Relaxed structures from a DFT study of Hf(N(CH3)2)3 adsorbed on Hf/N-terminated HfN(100)

They can include metastable forms and reference structures, such as a clean host or a free molecule. Learned potentials proposed many of the starting structures, and made any amorphous part.

A slab (C6H18Hf61N63), relaxed in rev-vdW-DF2 with the first 60 atoms held:
148
Lattice="13.205 0 0 -6.2141 11.6514 0 0 0 25" pbc="T T F"
N 0.01 0 6
Hf 8.166 0.388 6
N 3.117 0.777 6
Hf 11.273 1.165 6
N 6.224 1.554 6
Hf 1.175 1.942 6
N 9.331 2.33 6
Hf 4.282 2.719 6
N -0.767 3.107 6
Hf 7.389 3.495 6
N 2.34 3.884 6
Hf 10.496 4.272 6
N 5.447 4.661 6
Hf 0.398 5.049 6
N 8.554 5.437 6
Hf 3.505 5.826 6
N -1.544 6.214 6
Hf 6.613 6.603 6
N 1.563 6.991 6
Hf -3.485 7.379 6
N 4.671 7.768 6
Hf -0.378 8.156 6
N 7.778 8.544 6
Hf 2.729 8.933 6
N -2.32 9.321 6
Hf 5.836 9.71 6
N 0.787 10.098 6
Hf -4.262 10.486 6
N 3.894 10.875 6
Hf -1.155 11.263 6
Hf 0.01 0 8.265
N 8.166 0.388 8.265
Hf 3.117 0.777 8.265
N 11.273 1.165 8.265
Hf 6.224 1.554 8.265
N 1.175 1.942 8.265
Hf 9.331 2.33 8.265
N 4.282 2.719 8.265
Hf -0.767 3.107 8.265
N 7.389 3.495 8.265
Hf 2.34 3.884 8.265
N 10.496 4.272 8.265
Hf 5.447 4.661 8.265
N 0.398 5.049 8.265
Hf 8.554 5.437 8.265
N 3.505 5.826 8.265
Hf -1.544 6.214 8.265
N 6.613 6.603 8.265
Hf 1.563 6.991 8.265
N -3.485 7.379 8.265
Hf 4.671 7.768 8.265
N -0.378 8.156 8.265
Hf 7.778 8.544 8.265
N 2.729 8.933 8.265
Hf -2.32 9.321 8.265
N 5.836 9.71 8.265
Hf 0.787 10.098 8.265
N -4.262 10.486 8.265
Hf 3.894 10.875 8.265
N -1.155 11.263 8.265
Hf 8.163 0.416 10.532
Hf 11.264 1.171 10.531
Hf 1.175 1.939 10.527
Hf 4.304 2.72 10.526
Hf 10.47 4.262 10.532
Hf 0.401 5.051 10.528
Hf 3.512 5.822 10.534
Hf 6.621 6.583 10.526
Hf -3.497 7.36 10.531
Hf -0.377 8.155 10.524
Hf 2.728 8.929 10.527
Hf 5.838 9.711 10.527
Hf -4.262 10.486 10.529
Hf -1.143 11.282 10.531
N 0.009 0.001 10.564
N 3.123 0.78 10.565
N 6.226 1.558 10.562
N 9.33 2.331 10.572
N -0.771 3.111 10.571
Hf 7.398 3.49 10.637
N 2.346 3.879 10.566
N 5.456 4.656 10.587
N 8.551 5.433 10.562
N -1.548 6.208 10.566
N 1.563 6.991 10.561
N 4.678 7.765 10.566
N 7.778 8.538 10.565
N -2.32 9.321 10.575
N 0.79 10.105 10.566
N 3.888 10.877 10.571
Hf 3.107 0.777 12.712
Hf -0.746 3.109 12.717
Hf 2.326 3.883 12.713
Hf -1.533 6.213 12.712
Hf 1.565 6.99 12.716
Hf 4.665 7.781 12.713
Hf 7.772 8.553 12.712
Hf -2.32 9.321 12.713
Hf 0.793 10.089 12.712
Hf 3.902 10.855 12.717
Hf -6.201 11.65 12.717
N 8.174 0.352 12.8
Hf 9.399 2.289 12.829
N 4.259 2.719 12.802
N 10.532 4.282 12.8
Hf 5.388 4.697 12.786
N 6.601 6.623 12.802
N -3.478 7.394 12.833
N -0.38 8.157 12.849
N -1.164 11.249 12.833
N 11.296 1.151 12.871
Hf 6.209 1.535 12.857
N 1.18 1.94 12.864
N 7.39 3.495 12.886
N 0.396 5.051 12.862
Hf 8.564 5.46 12.857
N 3.494 5.833 12.871
N 2.726 8.934 12.862
N 5.84 9.706 12.864
N -4.256 10.482 12.855
N 6.16 1.607 15.146
Hf 7.633 3.348 15.083
N 8.476 5.468 15.146
H 7.83 0.324 15.412
H 4.383 2.726 15.414
H 10.395 4.598 15.413
H 6.653 6.51 15.414
H 4.149 0.943 15.479
H -2.833 6.399 15.488
H 8.117 7.555 15.48
H 0.016 11.148 15.486
C 4.837 1.784 15.749
C 7.698 6.552 15.749
C 6.789 0.423 15.754
C 9.817 5.469 15.755
H 10.327 1.742 16.469
N 8.565 2.79 16.828
H 6.798 0.493 16.859
H 4.896 1.794 16.855
H 9.759 5.428 16.86
H 7.717 6.495 16.855
C 9.724 2.1 17.319
H 6.825 3.829 17.438
H 9.458 1.222 17.946
H 10.369 2.754 17.946
C 7.71 3.303 17.878
H 7.3 2.505 18.534
H 8.218 4.045 18.53

A slab (C6H18Hf61N63), relaxed in rev-vdW-DF2 with the first 60 atoms held:
148
Lattice="13.205 0 0 -6.2141 11.6514 0 0 0 25" pbc="T T F"
N 0.01 0 6
Hf 8.166 0.388 6
N 3.117 0.777 6
Hf 11.273 1.165 6
N 6.224 1.554 6
Hf 1.175 1.942 6
N 9.331 2.33 6
Hf 4.282 2.719 6
N -0.767 3.107 6
Hf 7.389 3.495 6
N 2.34 3.884 6
Hf 10.496 4.272 6
N 5.447 4.661 6
Hf 0.398 5.049 6
N 8.554 5.437 6
Hf 3.505 5.826 6
N -1.544 6.214 6
Hf 6.613 6.603 6
N 1.563 6.991 6
Hf -3.485 7.379 6
N 4.671 7.768 6
Hf -0.378 8.156 6
N 7.778 8.544 6
Hf 2.729 8.933 6
N -2.32 9.321 6
Hf 5.836 9.71 6
N 0.787 10.098 6
Hf -4.262 10.486 6
N 3.894 10.875 6
Hf -1.155 11.263 6
Hf 0.01 0 8.265
N 8.166 0.388 8.265
Hf 3.117 0.777 8.265
N 11.273 1.165 8.265
Hf 6.224 1.554 8.265
N 1.175 1.942 8.265
Hf 9.331 2.33 8.265
N 4.282 2.719 8.265
Hf -0.767 3.107 8.265
N 7.389 3.495 8.265
Hf 2.34 3.884 8.265
N 10.496 4.272 8.265
Hf 5.447 4.661 8.265
N 0.398 5.049 8.265
Hf 8.554 5.437 8.265
N 3.505 5.826 8.265
Hf -1.544 6.214 8.265
N 6.613 6.603 8.265
Hf 1.563 6.991 8.265
N -3.485 7.379 8.265
Hf 4.671 7.768 8.265
N -0.378 8.156 8.265
Hf 7.778 8.544 8.265
N 2.729 8.933 8.265
Hf -2.32 9.321 8.265
N 5.836 9.71 8.265
Hf 0.787 10.098 8.265
N -4.262 10.486 8.265
Hf 3.894 10.875 8.265
N -1.155 11.263 8.265
Hf 8.184 0.379 10.533
Hf 11.28 1.14 10.532
Hf 1.169 1.932 10.533
Hf 4.28 2.721 10.524
Hf 7.387 3.494 10.527
Hf 10.497 4.275 10.527
Hf 0.402 5.048 10.524
Hf 3.511 5.835 10.535
Hf 6.613 6.625 10.527
Hf -3.502 7.39 10.533
Hf -0.378 8.153 10.527
Hf 2.748 8.943 10.527
Hf -4.288 10.48 10.532
Hf -1.153 11.265 10.527
N 3.114 0.771 10.568
N 6.229 1.551 10.568
N 9.336 2.329 10.566
N -0.771 3.102 10.568
N 2.34 3.883 10.565
N 5.451 4.668 10.563
N 8.553 5.441 10.564
N -1.548 6.217 10.568
N 1.568 6.997 10.563
N 4.677 7.778 10.587
N 7.775 8.546 10.563
N -2.324 9.325 10.566
Hf 5.84 9.716 10.634
N 0.791 10.098 10.564
N 3.896 10.873 10.563
N -6.207 11.646 10.573
Hf 3.137 0.786 12.717
Hf 6.225 1.555 12.714
Hf 9.33 2.337 12.711
Hf -0.768 3.129 12.717
Hf 2.343 3.888 12.715
Hf 5.448 4.644 12.712
Hf 8.554 5.428 12.711
Hf -1.542 6.216 12.714
Hf 1.548 6.984 12.712
Hf -2.314 9.324 12.711
Hf 0.779 10.094 12.711
Hf 0.05 0.066 12.825
N 8.151 0.395 12.838
N 11.264 1.201 12.8
N 6.612 6.578 12.8
N -3.473 7.369 12.838
Hf 4.637 7.712 12.788
N 2.707 8.921 12.8
N -4.226 10.495 12.8
N 1.188 1.963 12.868
N 4.285 2.719 12.856
N 7.387 3.495 12.861
N 10.498 4.274 12.858
N 0.398 5.052 12.856
N 3.501 5.818 12.87
N -0.377 8.154 12.861
Hf 7.799 8.526 12.857
N 5.837 9.711 12.886
Hf 3.868 10.885 12.857
N -1.154 11.265 12.858
N 7.725 8.482 15.146
Hf 5.982 9.954 15.081
N 3.864 10.799 15.146
H 10.945 1.068 15.411
H 6.602 6.708 15.414
H 2.827 8.973 15.415
H -4.193 10.15 15.411
H 9.144 1.04 15.49
H 8.385 6.471 15.486
H -3.37 8.549 15.49
H 1.779 10.435 15.485
C 10.076 0.488 15.755
C 7.545 7.161 15.751
C -4.296 9.111 15.755
C 2.783 10.018 15.751
H 0.611 0.989 16.442
N 6.544 10.888 16.825
H 10.12 0.429 16.86
H 7.531 7.222 16.857
H -4.369 9.122 16.859
H 2.842 10.036 16.857
C 0.253 0.397 17.3
H 5.502 9.159 17.456
H 1.134 0.13 17.925
H -0.392 1.052 17.926
C 6.035 10.044 17.886
H 6.836 9.636 18.54
H 5.3 10.562 18.539

A slab (C6H18Hf61N63), relaxed in rev-vdW-DF2 with the first 60 atoms held:
148
Lattice="13.205 0 0 -6.2141 11.6514 0 0 0 25" pbc="T T F"
N 0.01 0 6
Hf 8.166 0.388 6
N 3.117 0.777 6
Hf 11.273 1.165 6
N 6.224 1.554 6
Hf 1.175 1.942 6
N 9.331 2.33 6
Hf 4.282 2.719 6
N -0.767 3.107 6
Hf 7.389 3.495 6
N 2.34 3.884 6
Hf 10.496 4.272 6
N 5.447 4.661 6
Hf 0.398 5.049 6
N 8.554 5.437 6
Hf 3.505 5.826 6
N -1.544 6.214 6
Hf 6.613 6.603 6
N 1.563 6.991 6
Hf -3.485 7.379 6
N 4.671 7.768 6
Hf -0.378 8.156 6
N 7.778 8.544 6
Hf 2.729 8.933 6
N -2.32 9.321 6
Hf 5.836 9.71 6
N 0.787 10.098 6
Hf -4.262 10.486 6
N 3.894 10.875 6
Hf -1.155 11.263 6
Hf 0.01 0 8.265
N 8.166 0.388 8.265
Hf 3.117 0.777 8.265
N 11.273 1.165 8.265
Hf 6.224 1.554 8.265
N 1.175 1.942 8.265
Hf 9.331 2.33 8.265
N 4.282 2.719 8.265
Hf -0.767 3.107 8.265
N 7.389 3.495 8.265
Hf 2.34 3.884 8.265
N 10.496 4.272 8.265
Hf 5.447 4.661 8.265
N 0.398 5.049 8.265
Hf 8.554 5.437 8.265
N 3.505 5.826 8.265
Hf -1.544 6.214 8.265
N 6.613 6.603 8.265
Hf 1.563 6.991 8.265
N -3.485 7.379 8.265
Hf 4.671 7.768 8.265
N -0.378 8.156 8.265
Hf 7.778 8.544 8.265
N 2.729 8.933 8.265
Hf -2.32 9.321 8.265
N 5.836 9.71 8.265
Hf 0.787 10.098 8.265
N -4.262 10.486 8.265
Hf 3.894 10.875 8.265
N -1.155 11.263 8.265
Hf 8.185 0.383 10.532
Hf 11.276 1.145 10.529
Hf 1.173 1.931 10.526
Hf 4.282 2.716 10.523
Hf 7.39 3.497 10.525
Hf 10.501 4.279 10.526
Hf 0.4 5.048 10.529
Hf 3.519 5.839 10.533
Hf 6.61 6.622 10.527
Hf -3.489 7.388 10.531
Hf -0.376 8.156 10.53
Hf 2.753 8.94 10.536
Hf -4.27 10.483 10.52
Hf -1.149 11.267 10.527
N 3.116 0.772 10.566
N 6.232 1.553 10.565
N 9.337 2.331 10.563
N -0.768 3.099 10.57
N 2.342 3.887 10.567
N 5.451 4.665 10.561
N 8.552 5.444 10.571
N -1.541 6.217 10.561
N 1.572 6.998 10.563
N 4.67 7.763 10.56
N 7.768 8.552 10.607
N -2.319 9.327 10.566
Hf 5.823 9.706 10.646
N 0.798 10.097 10.564
N 3.888 10.879 10.56
N 6.995 11.638 10.607
Hf 3.14 0.78 12.717
Hf 6.228 1.558 12.714
Hf 9.331 2.355 12.707
Hf -0.763 3.121 12.717
Hf 2.343 3.877 12.713
Hf 5.457 4.639 12.707
Hf 8.563 5.434 12.717
Hf -1.54 6.219 12.716
Hf 1.552 6.984 12.707
Hf -2.299 9.323 12.716
Hf 0.78 10.1 12.706
Hf 0.056 0.022 12.812
N 8.152 0.408 12.836
N 11.277 1.201 12.795
N 3.498 5.8 12.832
N 6.63 6.573 12.793
Hf 4.682 7.714 12.846
Hf 7.832 8.548 12.815
N 2.719 8.929 12.827
N -4.214 10.497 12.802
Hf 3.881 10.929 12.848
N 1.186 1.941 12.864
N 4.285 2.72 12.855
N 7.395 3.501 12.861
N 10.507 4.277 12.862
N 0.406 5.049 12.857
N -3.473 7.384 12.872
N -0.368 8.156 12.865
N 5.793 9.698 12.855
N -1.143 11.267 12.859
Hf 5.776 9.688 15.074
N 4.787 7.678 15.163
N 3.965 11.01 15.162
H 2.683 7.95 15.29
H 2.234 9.784 15.298
H 11.629 0.897 15.443
H 9.931 1.45 15.546
H 5.558 5.716 15.543
H 6.79 7.007 15.453
H 3.257 6.313 15.703
H 1.976 11.498 15.713
C 10.623 0.614 15.795
C 5.768 6.779 15.798
C 3.488 7.393 15.788
C 2.686 10.652 15.794
H -4.258 10.51 16.036
N 7.018 10.01 16.653
H 10.64 0.525 16.899
H 5.734 6.86 16.902
H 3.472 7.651 16.867
H 2.8 10.417 16.872
C -4.822 10.362 16.967
H 5.159 9.529 17.568
H -4.32 9.568 17.558
H -4.768 11.298 17.562
C 6.206 9.799 17.842
H 6.585 8.969 18.474
H 6.137 10.706 18.476

A slab (C6H18Hf61N63), relaxed in rev-vdW-DF2 with the first 60 atoms held:
148
Lattice="13.205 0 0 -6.2141 11.6514 0 0 0 25" pbc="T T F"
N 0.01 0 6
Hf 8.166 0.388 6
N 3.117 0.777 6
Hf 11.273 1.165 6
N 6.224 1.554 6
Hf 1.175 1.942 6
N 9.331 2.33 6
Hf 4.282 2.719 6
N -0.767 3.107 6
Hf 7.389 3.495 6
N 2.34 3.884 6
Hf 10.496 4.272 6
N 5.447 4.661 6
Hf 0.398 5.049 6
N 8.554 5.437 6
Hf 3.505 5.826 6
N -1.544 6.214 6
Hf 6.613 6.603 6
N 1.563 6.991 6
Hf -3.485 7.379 6
N 4.671 7.768 6
Hf -0.378 8.156 6
N 7.778 8.544 6
Hf 2.729 8.933 6
N -2.32 9.321 6
Hf 5.836 9.71 6
N 0.787 10.098 6
Hf -4.262 10.486 6
N 3.894 10.875 6
Hf -1.155 11.263 6
Hf 0.01 0 8.265
N 8.166 0.388 8.265
Hf 3.117 0.777 8.265
N 11.273 1.165 8.265
Hf 6.224 1.554 8.265
N 1.175 1.942 8.265
Hf 9.331 2.33 8.265
N 4.282 2.719 8.265
Hf -0.767 3.107 8.265
N 7.389 3.495 8.265
Hf 2.34 3.884 8.265
N 10.496 4.272 8.265
Hf 5.447 4.661 8.265
N 0.398 5.049 8.265
Hf 8.554 5.437 8.265
N 3.505 5.826 8.265
Hf -1.544 6.214 8.265
N 6.613 6.603 8.265
Hf 1.563 6.991 8.265
N -3.485 7.379 8.265
Hf 4.671 7.768 8.265
N -0.378 8.156 8.265
Hf 7.778 8.544 8.265
N 2.729 8.933 8.265
Hf -2.32 9.321 8.265
N 5.836 9.71 8.265
Hf 0.787 10.098 8.265
N -4.262 10.486 8.265
Hf 3.894 10.875 8.265
N -1.155 11.263 8.265
Hf 8.167 0.39 10.523
Hf 11.277 1.175 10.527
Hf 1.177 1.961 10.523
Hf 4.259 2.728 10.54
Hf 7.389 3.489 10.525
Hf 10.514 4.284 10.529
Hf 3.478 5.815 10.533
Hf 6.609 6.603 10.527
N 1.565 6.993 10.55
Hf -3.469 7.365 10.541
Hf -0.377 8.128 10.537
Hf 2.717 8.916 10.535
Hf 5.833 9.71 10.526
Hf -4.269 10.482 10.522
Hf -1.152 11.264 10.524
N 0.012 0.006 10.564
N 3.114 0.775 10.566
N 6.216 1.557 10.565
N 9.336 2.338 10.569
N -0.756 3.119 10.584
N 2.34 3.881 10.576
N 5.439 4.661 10.566
N 8.555 5.433 10.572
N -1.548 6.214 10.573
N 4.663 7.759 10.559
N 7.782 8.539 10.566
N -2.317 9.316 10.568
N 0.783 10.091 10.561
N 3.891 10.87 10.563
Hf 0.404 5.06 10.663
Hf 3.117 0.757 12.71
Hf 6.223 1.553 12.715
Hf 9.313 2.322 12.719
Hf 5.456 4.657 12.708
Hf 8.532 5.432 12.719
Hf 4.688 7.777 12.706
Hf 7.772 8.541 12.716
Hf -2.328 9.332 12.707
Hf 0.783 10.12 12.708
Hf 3.894 10.88 12.71
Hf 6.998 11.63 12.712
N 1.18 1.899 12.787
Hf -0.794 3.056 12.78
N 10.47 4.255 12.81
N 3.53 5.822 12.808
Hf 1.584 7.041 12.834
N -3.512 7.389 12.848
N -0.396 8.194 12.81
N 2.743 8.963 12.829
N 8.164 0.388 12.856
N 11.269 1.161 12.862
N 4.295 2.701 12.851
N 7.383 3.49 12.857
Hf 2.348 3.832 12.884
N 0.41 5.065 12.859
Hf -1.594 6.212 12.869
N 6.606 6.599 12.862
N 5.83 9.708 12.86
N -4.269 10.482 12.857
N -1.158 11.26 12.857
Hf 0.438 5.194 14.95
N 2.186 3.754 15.246
H 3.694 6.537 15.2
N 1.639 7.071 15.159
H 4.055 4.78 15.343
N -1.595 5.987 15.258
H -0.157 8.193 15.338
H 0.691 2.252 15.463
H -1.262 3.867 15.493
H -2.108 8.036 15.476
H 2.363 1.648 15.638
H 10.27 4.323 15.574
H 3.352 8.254 15.557
H 1.338 9.141 15.555
C 2.997 7.212 15.705
H 4.123 3.066 15.793
C 0.849 8.161 15.76
C 1.687 2.508 15.857
C 3.506 3.983 15.86
C -1.942 4.714 15.88
H -3.415 6.905 15.863
C -2.321 7.058 15.938
H 3.035 7.007 16.794
H 3.429 4.258 16.932
H 0.783 8.067 16.864
H 1.63 2.595 16.962
H -1.895 4.75 16.987
H -2.056 7.122 17.014
